Relaxed structures from a DFT study of SiMe3Cl adsorbed on hydroxylated wurtzite ZnO(0001), with 5.6 bridging OH per nm²

They can include metastable forms and reference structures, such as a clean host or a free molecule. Learned potentials proposed many of the starting structures, and made any amorphous part.

A slab (C3ClH21O54SiZn48), relaxed in r2SCAN+rVV10 with the first 54 atoms held:
128
Lattice="11.174 0 0 -5.587 9.677 0 0 0 33" pbc="T T F"
H 0.863 1.576 5
H 6.45 1.576 5
H 0.863 4.802 5
H 6.45 4.801 5
H 0.863 8.027 5
H 6.45 8.027 5
O 0.86 1.577 5.964
O 6.447 1.577 5.964
O 3.672 3.197 5.997
O 9.259 3.197 5.997
O 0.86 4.803 5.964
O 6.447 4.803 5.964
O -1.915 6.423 5.997
O 3.672 6.423 5.997
O 0.86 8.028 5.964
O 6.447 8.029 5.964
O -1.915 9.648 5.997
O 3.672 9.649 5.997
Zn 4.475 1.585 6.592
Zn 10.062 1.585 6.592
Zn 1.898 3.19 6.626
Zn 7.486 3.19 6.626
Zn -1.112 4.81 6.592
Zn 4.475 4.81 6.592
Zn -3.688 6.416 6.626
Zn 1.899 6.416 6.626
Zn -1.112 8.036 6.592
Zn 4.475 8.036 6.592
Zn -3.688 9.642 6.626
Zn 1.898 9.642 6.626
O 4.606 1.587 8.586
O 10.193 1.587 8.586
O 1.752 3.179 8.559
O 7.339 3.179 8.559
O -0.981 4.812 8.586
O 4.606 4.812 8.586
O 1.752 6.405 8.559
O 7.339 6.405 8.559
O -0.981 8.038 8.586
O 4.606 8.038 8.586
O -3.836 9.63 8.559
O 1.752 9.63 8.559
Zn 3.638 3.2 9.166
Zn 9.225 3.2 9.166
Zn -1.949 6.425 9.166
Zn 3.638 6.425 9.166
Zn -1.949 9.651 9.166
Zn 3.638 9.651 9.166
Zn 0.864 1.565 9.272
Zn 6.451 1.565 9.272
Zn 0.864 4.791 9.272
Zn 6.451 4.79 9.272
Zn 0.864 8.016 9.272
Zn 6.451 8.016 9.272
O 3.581 3.195 11.125
O 9.17 3.193 11.129
O -2.006 6.418 11.125
O 3.583 6.42 11.129
O -2.003 9.645 11.121
O 3.586 9.645 11.132
O 0.885 1.576 11.231
O 6.476 1.577 11.23
O 0.887 4.8 11.23
O 6.474 4.802 11.23
O 0.889 8.025 11.23
O 6.472 8.026 11.231
Zn 4.556 1.582 11.67
Zn 10.144 1.583 11.685
Zn -1.03 4.808 11.677
Zn 4.557 4.806 11.677
Zn -1.031 8.032 11.67
Zn 4.557 8.03 11.685
Zn 1.782 3.188 11.957
Zn 7.368 3.191 11.959
Zn 1.781 6.411 11.959
Zn 7.368 6.414 11.957
Zn -3.802 9.64 11.95
Zn 1.78 9.64 11.953
O 4.531 1.58 13.592
O 10.121 1.585 13.618
O -1.056 4.812 13.601
O 4.531 4.802 13.602
O -1.056 8.034 13.592
O 4.534 8.028 13.618
O 1.797 3.186 13.964
O 7.383 3.196 13.967
O 1.796 6.411 13.967
O 7.384 6.421 13.965
O -3.778 9.642 13.952
O 1.797 9.642 13.963
Zn 3.713 3.188 14.312
Zn 9.299 3.204 14.317
Zn -1.874 6.425 14.311
Zn 3.712 6.41 14.317
Zn -1.867 9.645 14.316
Zn 3.715 9.645 14.293
Zn 6.255 1.579 14.548
Zn 0.669 8.029 14.548
Zn 0.69 1.575 14.56
Zn 0.672 4.803 14.57
Zn 6.258 4.806 14.571
Zn 6.276 8.033 14.561
O -0.305 3.215 15.701
O 5.265 3.185 15.698
O -0.323 6.431 15.698
O 5.28 6.403 15.702
O -0.317 9.647 15.697
O 5.321 9.648 15.696
H 5.129 3.144 16.649
H -0.458 6.478 16.648
H 7.307 1.653 16.737
H -0.431 3.29 16.651
H 5.154 6.337 16.652
H 1.719 8.013 16.745
H -0.445 9.651 16.651
H 5.282 9.652 16.656
H 9.076 1.542 16.787
H 3.488 8.109 16.803
C 8.169 1.549 17.401
C 2.579 8.114 17.412
H 8.194 2.433 18.042
H 2.594 7.233 18.06
Si 2.445 9.674 18.412
Cl 6.118 0.002 19.265
H 10.282 0.002 19.415
C 9.261 0.003 19.808
H 9.146 0.89 20.434
H 3.56 8.8 20.443

A slab (C3ClH21O54SiZn48), relaxed in r2SCAN+rVV10 with the first 54 atoms held:
128
Lattice="11.174 0 0 -5.587 9.677 0 0 0 33" pbc="T T F"
H 0.863 1.576 5
H 6.45 1.576 5
H 0.863 4.802 5
H 6.45 4.801 5
H 0.863 8.027 5
H 6.45 8.027 5
O 0.86 1.577 5.964
O 6.447 1.577 5.964
O 3.672 3.197 5.997
O 9.259 3.197 5.997
O 0.86 4.803 5.964
O 6.447 4.803 5.964
O -1.915 6.423 5.997
O 3.672 6.423 5.997
O 0.86 8.028 5.964
O 6.447 8.029 5.964
O -1.915 9.648 5.997
O 3.672 9.649 5.997
Zn 4.475 1.585 6.592
Zn 10.062 1.585 6.592
Zn 1.898 3.19 6.626
Zn 7.486 3.19 6.626
Zn -1.112 4.81 6.592
Zn 4.475 4.81 6.592
Zn -3.688 6.416 6.626
Zn 1.899 6.416 6.626
Zn -1.112 8.036 6.592
Zn 4.475 8.036 6.592
Zn -3.688 9.642 6.626
Zn 1.898 9.642 6.626
O 4.606 1.587 8.586
O 10.193 1.587 8.586
O 1.752 3.179 8.559
O 7.339 3.179 8.559
O -0.981 4.812 8.586
O 4.606 4.812 8.586
O 1.752 6.405 8.559
O 7.339 6.405 8.559
O -0.981 8.038 8.586
O 4.606 8.038 8.586
O -3.836 9.63 8.559
O 1.752 9.63 8.559
Zn 3.638 3.2 9.166
Zn 9.225 3.2 9.166
Zn -1.949 6.425 9.166
Zn 3.638 6.425 9.166
Zn -1.949 9.651 9.166
Zn 3.638 9.651 9.166
Zn 0.864 1.565 9.272
Zn 6.451 1.565 9.272
Zn 0.864 4.791 9.272
Zn 6.451 4.79 9.272
Zn 0.864 8.016 9.272
Zn 6.451 8.016 9.272
O 3.6 3.154 11.146
O 9.175 3.209 11.127
O 3.622 6.378 11.133
O -1.97 6.454 11.128
O 3.579 9.624 11.135
O -1.987 9.667 11.131
O 0.835 1.589 11.202
O 0.875 4.793 11.213
O 6.473 4.832 11.236
O 0.895 8.003 11.241
O 6.453 8.032 11.205
O 6.472 1.574 11.257
Zn 10.114 1.577 11.703
Zn -1.031 4.822 11.697
Zn 4.562 4.759 11.727
Zn 4.555 8.014 11.707
Zn -1.022 8.068 11.723
Zn 4.565 1.565 11.803
Zn 1.766 3.173 11.914
Zn 7.374 3.213 11.922
Zn 1.813 6.373 11.912
Zn 7.398 6.461 11.912
Zn 1.782 9.623 11.948
Zn -3.824 9.659 11.877
O 10.001 1.573 13.627
O -1.07 4.867 13.621
O 4.527 7.965 13.635
O 4.581 4.65 13.678
O -0.996 8.156 13.663
O 1.699 0.023 13.813
O 4.602 1.531 13.765
O 1.723 3.154 13.881
O 7.378 3.303 13.932
O 1.881 6.294 13.908
O -3.718 6.549 13.904
O 1.775 9.559 13.99
Zn 9.298 3.243 14.336
Zn 3.784 6.316 14.341
Zn 3.711 9.586 14.346
Zn 3.598 3.115 14.354
Zn 6.39 4.952 14.409
Zn -1.821 6.515 14.351
Zn 0.791 7.87 14.42
Zn -2.015 9.658 14.4
Zn 0.617 1.566 14.54
Zn 6.44 1.595 14.493
Zn 0.68 4.758 14.569
Zn 6.299 8.102 14.576
O -0.204 6.478 15.648
O -0.296 3.212 15.671
O 5.387 6.288 15.664
O 5.281 9.614 15.673
O 6.245 2.006 16.362
H 4.842 2.574 16.443
O 3.865 2.895 16.365
H -0.433 3.209 16.622
H 5.295 6.146 16.611
H -0.311 6.643 16.59
H 2.171 8.856 16.611
Cl -2.356 9.371 16.632
H 5.259 9.599 16.634
H 3.375 2.105 16.653
H 9.262 1.684 17.086
H 0.452 8.729 17.071
C 1.433 9.097 17.386
Si 6.895 1.276 17.663
C 8.633 1.921 17.951
H 8.634 3.008 18.082
H 1.722 8.555 18.291
H 9.099 1.475 18.834
H 4.833 1.16 19.014
C 5.823 1.601 19.156
H 5.691 2.674 19.319
H 6.253 1.175 20.066

A slab (C3ClH21O54SiZn48), relaxed in r2SCAN+rVV10 with the first 54 atoms held:
128
Lattice="11.174 0 0 -5.587 9.677 0 0 0 33" pbc="T T F"
H 0.863 1.576 5
H 6.45 1.576 5
H 0.863 4.802 5
H 6.45 4.801 5
H 0.863 8.027 5
H 6.45 8.027 5
O 0.86 1.577 5.964
O 6.447 1.577 5.964
O 3.672 3.197 5.997
O 9.259 3.197 5.997
O 0.86 4.803 5.964
O 6.447 4.803 5.964
O -1.915 6.423 5.997
O 3.672 6.423 5.997
O 0.86 8.028 5.964
O 6.447 8.029 5.964
O -1.915 9.648 5.997
O 3.672 9.649 5.997
Zn 4.475 1.585 6.592
Zn 10.062 1.585 6.592
Zn 1.898 3.19 6.626
Zn 7.486 3.19 6.626
Zn -1.112 4.81 6.592
Zn 4.475 4.81 6.592
Zn -3.688 6.416 6.626
Zn 1.899 6.416 6.626
Zn -1.112 8.036 6.592
Zn 4.475 8.036 6.592
Zn -3.688 9.642 6.626
Zn 1.898 9.642 6.626
O 4.606 1.587 8.586
O 10.193 1.587 8.586
O 1.752 3.179 8.559
O 7.339 3.179 8.559
O -0.981 4.812 8.586
O 4.606 4.812 8.586
O 1.752 6.405 8.559
O 7.339 6.405 8.559
O -0.981 8.038 8.586
O 4.606 8.038 8.586
O -3.836 9.63 8.559
O 1.752 9.63 8.559
Zn 3.638 3.2 9.166
Zn 9.225 3.2 9.166
Zn -1.949 6.425 9.166
Zn 3.638 6.425 9.166
Zn -1.949 9.651 9.166
Zn 3.638 9.651 9.166
Zn 0.864 1.565 9.272
Zn 6.451 1.565 9.272
Zn 0.864 4.791 9.272
Zn 6.451 4.79 9.272
Zn 0.864 8.016 9.272
Zn 6.451 8.016 9.272
O 3.603 0 11.128
O 3.621 3.211 11.132
O 9.182 3.157 11.147
O -2.003 6.44 11.135
O 3.591 6.365 11.139
O 3.635 9.621 11.125
O 0.875 1.587 11.214
O 6.489 1.556 11.234
O 0.825 4.837 11.194
O 0.854 8.029 11.214
O 6.488 8.047 11.228
O 6.469 4.793 11.267
Zn 4.572 1.595 11.719
Zn -1.068 4.806 11.703
Zn 4.566 7.984 11.671
Zn -1.048 8.058 11.737
Zn 10.158 1.556 11.752
Zn 1.773 3.235 11.824
Zn 4.565 4.792 11.821
Zn 7.379 3.167 11.95
Zn 1.76 6.418 11.911
Zn 7.372 6.43 11.938
Zn 1.822 9.599 11.892
Zn -3.782 9.675 11.929
O -1.184 4.794 13.627
O 4.584 7.861 13.591
O 10.197 1.482 13.702
O 4.62 1.669 13.655
O -1.122 8.125 13.664
O 1.734 3.366 13.759
O 4.575 4.74 13.8
O 1.807 0.073 13.925
O 1.712 6.429 13.875
O 1.921 9.523 13.866
O 7.392 3.088 13.995
O 7.357 6.483 13.962
Zn 3.588 6.353 14.334
Zn -1.891 6.468 14.345
Zn 3.811 9.504 14.338
Zn 6.413 1.395 14.397
Zn 9.33 3.113 14.355
Zn 3.583 3.165 14.354
Zn 6.355 8.14 14.402
Zn 3.73 0.101 14.471
Zn 0.85 1.758 14.508
Zn 6.433 4.779 14.518
Zn 0.607 4.853 14.529
Zn 0.669 8.012 14.572
O -0.092 9.666 15.647
O -0.259 3.164 15.666
O -0.313 6.42 15.672
O 5.115 8.966 15.853
Cl 2.883 1.952 16.297
O 4.021 6.54 16.3
O 6.072 4.987 16.387
H 4.804 5.91 16.448
H 4.407 7.447 16.369
H 5.437 9.573 16.527
H 5.451 0.109 16.6
H -0.26 3.173 16.627
H -0.438 6.372 16.624
H 7.524 2.196 16.717
H -2.041 4.765 16.931
H 5.887 2.112 17.401
C 6.896 2.502 17.564
Si 6.806 4.373 17.697
C -2.616 5.035 17.825
H -2.621 6.127 17.901
H 7.306 2.027 18.46
H -2.083 4.639 18.694
H 4.82 4.444 19.167
C 5.838 4.835 19.225
H 5.769 5.921 19.331
H 6.299 4.441 20.134
